Relaxed surfaces of K2GaCuLi2Se4 (Ibam)

Miller indices refer to the conventional cell with roughly a = 5.8 Å, b = 11.8 Å, c = 13.7 Å. A slab's termination, or an adsorbate's site, needn't be the most stable one. Unless it was free, the lattice is the bulk crystal's, which may come from another functional.

A (001) slab (4 Cu, 4 Ga, 8 K, 8 Li and 16 Se atoms), relaxed in r2SCAN:
40
Lattice="5.7919 0 0 0 11.6891 0 0 0 29.3421" pbc="T T F"
K 1.556 1.505 8.389
K 1.34 7.349 8.389
Se 4.43 1.449 9.762
Se 1.51 4.484 9.816
Se 4.258 7.293 9.762
Se 1.386 10.329 9.816
Li 5.773 3.06 11.242
Ga 2.966 5.819 11.209
Cu 5.669 5.839 11.23
Li 2.915 8.904 11.242
Cu 3.019 11.684 11.23
Ga 5.722 11.663 11.209
Li 2.915 2.846 11.251
Li 5.773 8.691 11.251
Se 1.363 1.361 12.607
Se 1.533 7.206 12.607
Se 4.266 4.427 12.735
Se 4.422 10.271 12.735
K 4.294 1.391 14.681
K 1.398 4.454 14.661
K 4.394 7.236 14.681
K 1.498 10.298 14.661
Se 1.37 1.418 16.607
Se 1.526 7.262 16.607
Se 4.259 4.483 16.735
Se 4.429 10.328 16.735
Ga 0.07 0.026 18.133
Cu 2.773 0.005 18.112
Li 2.877 2.785 18.1
Li 0.019 2.998 18.091
Cu 0.123 5.85 18.112
Ga 2.826 5.87 18.133
Li 0.019 8.63 18.1
Li 2.877 8.843 18.091
Se 4.406 1.36 19.526
Se 4.282 7.205 19.526
Se 1.534 4.396 19.58
Se 1.362 10.24 19.58
K 4.452 4.34 20.953
K 4.236 10.185 20.953

A (001) slab (4 Cu, 4 Ga, 8 K, 8 Li and 16 Se atoms), relaxed in r2SCAN with the first 16 atoms held:
40
Lattice="5.7919 0 0 0 11.6891 0 0 0 27.3413" pbc="T T F"
K 1.502 1.392 12.67
K 4.398 4.453 12.67
K 1.394 7.236 12.67
K 4.29 10.297 12.67
Se 4.425 1.395 14.671
Se 1.529 4.45 14.671
Se 4.263 7.24 14.671
Se 1.367 10.294 14.671
Ga 0 0 16.116
Cu 2.896 0 16.116
Li 2.896 2.811 16.116
Li 0 3.033 16.116
Cu 0 5.845 16.116
Ga 2.896 5.845 16.116
Li 0 8.656 16.116
Li 2.896 8.878 16.116
Se 1.452 1.331 8.066
Se 4.348 4.513 8.066
Se 1.444 7.176 8.066
Se 4.34 10.358 8.066
Ga 0 0 9.368
Li 2.963 2.835 9.387
Li 0.067 3.009 9.387
Ga 2.896 5.845 9.368
Li 5.725 8.68 9.387
Li 2.829 8.854 9.387
Cu 2.896 0 9.455
Cu 0 5.845 9.455
Se 4.439 1.413 10.937
Se 1.543 4.432 10.937
Se 4.248 7.258 10.937
Se 1.352 10.276 10.937
Se 1.376 1.41 17.651
Se 4.272 4.435 17.651
Se 1.52 7.254 17.651
Se 4.416 10.279 17.651
K 4.283 1.452 19.219
K 1.387 4.392 19.219
K 4.405 7.297 19.219
K 1.509 10.237 19.219

A (123) slab (8 Cu, 8 Ga, 16 K, 16 Li and 32 Se atoms), relaxed in r2SCAN:
80
Lattice="9.4885 0 0 -3.6645 16.0435 0 0 0 26.403" pbc="T T F"
Li -0.68 10.394 7.735
Li 1.128 2.373 7.893
Ga -1.614 14.377 8.24
Se 0.676 14.859 8.187
Se 0.462 -0.001 8.442
Cu 0.058 6.249 8.432
Se 2.512 6.879 8.428
Se 1.743 10.727 8.356
Se 3.559 2.849 8.524
K 6.632 1.53 8.677
Se -0.539 3.998 8.733
Se -1.309 8.201 8.719
Se -2.253 12.184 8.666
K 3.955 13.371 8.705
K 5.93 5.43 8.783
K 4.746 9.396 8.83
Cu 2.893 0.572 9.319
Ga 1.053 8.578 9.309
Li 0.295 12.52 9.336
Li 1.841 4.6 9.353
Cu 1.926 10.873 10.846
Li 0.933 14.97 10.768
Ga 3.744 2.891 10.928
Li 2.878 6.79 10.954
Se 3.411 15.326 11.384
Se 6.06 3.393 11.458
Se 4.311 11.518 11.479
K -0.065 2.039 11.608
K -1.041 5.978 11.616
Se 5.294 7.431 11.593
K -1.824 10.005 11.715
K -2.889 14.128 11.739
Se 3.122 0.702 11.811
Se 1.244 8.634 11.764
Se 2.282 4.529 11.948
Se 0.483 12.694 11.869
Li 3.62 9.235 12.392
Ga 2.793 13.187 12.395
Li 5.611 1.082 12.454
Cu 4.619 5.187 12.515
Li 6.371 3.517 13.949
Cu 3.699 15.456 13.888
Ga 5.525 7.455 14.008
Li 4.698 11.407 14.011
Se 0.212 0.07 14.455
Se -1.654 7.948 14.534
Se -0.628 3.897 14.592
Se -2.415 12.008 14.639
K 1.719 6.515 14.664
K 0.654 10.637 14.688
K 2.559 2.56 14.795
Se 3.024 13.211 14.81
K -0.13 14.665 14.787
Se 5.922 1.206 14.945
Se 4.007 9.125 14.924
Se 4.907 5.317 15.019
Li 5.44 13.853 15.449
Ga 8.239 1.708 15.475
Li 7.385 5.672 15.635
Cu 6.392 9.769 15.557
Li 0.653 -0.001 17.05
Cu -0.399 4.027 17.084
Li -1.465 8.122 17.067
Ga -2.223 12.064 17.094
K 3.572 11.247 17.573
K 2.388 15.213 17.62
Se 3.033 0.601 17.67
K 5.35 3.07 17.726
K 4.363 7.271 17.698
Se 1.082 8.459 17.737
Se 0.139 12.441 17.684
Se 8.423 1.75 17.879
Se 2.032 4.6 17.961
Se 6.575 9.915 18.047
Se 5.806 13.764 17.975
Cu -1.228 14.394 17.971
Se 7.641 5.783 18.216
Ga 0.443 6.265 18.163
Li 1.366 2.226 18.51
Li -0.49 10.249 18.668

A (112) slab (6 Cu, 6 Ga, 12 K, 12 Li and 24 Se atoms), relaxed in r2SCAN:
60
Lattice="9.4885 0 0 4.0563 11.8605 0 0 0 27.9968" pbc="T T F"
Se 5.553 6.103 8.237
Ga 6.179 8.308 8.291
Se 8.498 8.761 8.258
K 11.967 7.261 8.422
Li 1.16 0.498 8.816
Li 7.963 6.233 8.839
Se 4.597 9.939 8.797
K 10.684 11.319 9.399
Se 3.573 0.799 9.593
Cu 6.969 10.254 9.78
Se 8.924 1.831 10.011
K 5.849 3.312 10.384
Cu 9.489 4.041 10.39
Se 2.405 4.756 10.569
Li 1.811 2.244 10.841
Li 8.744 8.314 10.762
Se 8.22 5.862 11.321
K 4.858 7.195 11.544
Se 11.196 8.505 11.497
Ga 3.756 0.218 11.932
Ga 10.55 6.18 11.967
Se 7.217 9.728 12.221
K 4.007 11.048 12.358
Se 6.063 0.581 12.579
Li 2.873 3.983 12.982
Li 9.695 9.945 12.973
Se 2.266 1.537 13.315
K 8.39 2.984 13.398
Se 5.284 4.434 13.693
Cu 11.419 7.922 13.934
Cu 4.619 2.046 14.063
Se 10.755 5.534 14.304
K 7.649 6.984 14.599
Se 4.284 8.431 14.682
Li 6.344 0.023 15.024
Li 3.677 5.985 15.015
Se 9.976 9.387 15.418
K 6.599 10.781 15.639
Se 8.822 0.24 15.775
Ga 5.489 3.787 16.03
Ga 12.283 9.75 16.065
Se 4.843 1.463 16.5
K 1.692 2.773 16.453
Se 7.819 4.106 16.676
Li 7.295 1.654 17.235
Li 4.739 7.724 17.156
Se 4.145 5.212 17.427
Cu 6.549 5.927 17.607
K 10.19 6.656 17.613
Se 7.115 8.137 17.986
Cu 13.126 11.575 18.217
Se 12.466 9.169 18.404
K 9.411 10.509 18.598
Se 1.953 0.029 19.199
Li 8.076 3.735 19.158
Li 5.391 9.47 19.181
K 4.072 2.707 19.575
Se 7.541 1.207 19.739
Ga 9.86 1.66 19.706
Se 10.486 3.865 19.76

A (103) slab (6 Cu, 6 Ga, 12 K, 12 Li and 24 Se atoms), relaxed in r2SCAN:
60
Lattice="11.6891 0 0 -5.8445 11.089 0 0 0 25.1232" pbc="T T F"
Se 7.192 2.072 7.604
Se 1.279 2.073 7.808
Li 9.003 0.115 7.886
Li -3.142 11.002 8
K 7.244 5.66 8.181
K 1.462 5.454 8.269
Se -4.447 8.986 8.341
Se 1.539 9.228 8.298
Ga 6.268 0.131 8.495
Cu -5.579 10.977 8.655
Se -1.405 4.464 9.498
Li 3.006 2.424 9.654
Cu 5.89 2.454 9.738
Li 8.634 2.491 9.685
Se 4.472 4.546 9.651
Ga -0.042 2.417 9.762
Se 4.423 0.326 9.925
K -1.484 8.015 9.908
K 4.52 8.117 9.998
Se 10.161 0.509 10.128
Se 7.222 6.64 11.459
Se 1.42 6.785 11.467
Cu -0.011 4.678 11.567
Li 2.819 4.668 11.649
Li 8.878 4.694 11.607
Se 1.389 2.583 11.742
Ga 5.825 4.692 11.682
K -4.446 10.102 11.683
Se 7.221 2.7 11.841
K 1.467 10.183 11.834
K 4.378 1.417 13.289
Se -1.377 8.9 13.282
K 10.291 1.498 13.44
Ga 0.019 6.908 13.441
Se 4.456 9.017 13.382
Li -3.033 6.906 13.517
Li 3.026 6.932 13.474
Cu 5.855 6.922 13.556
Se 4.424 4.815 13.657
Se -1.377 4.96 13.665
Se 1.529 0.002 14.995
K 1.325 3.484 15.126
Se 7.266 0.185 15.198
K 7.329 3.585 15.215
Li -2.789 9.109 15.439
Cu -0.045 9.146 15.386
Ga 5.887 9.183 15.361
Se 1.373 7.054 15.473
Li 2.839 9.176 15.469
Se 7.25 7.136 15.626
Cu -0.265 0.623 16.469
Ga 5.421 0.38 16.628
Se 4.305 2.372 16.826
Se 10.292 2.614 16.782
K -1.4 5.94 16.942
K 4.383 6.146 16.854
Li 8.986 0.598 17.123
Li 2.686 0.396 17.237
Se 4.566 9.527 17.316
Se -1.348 9.528 17.519
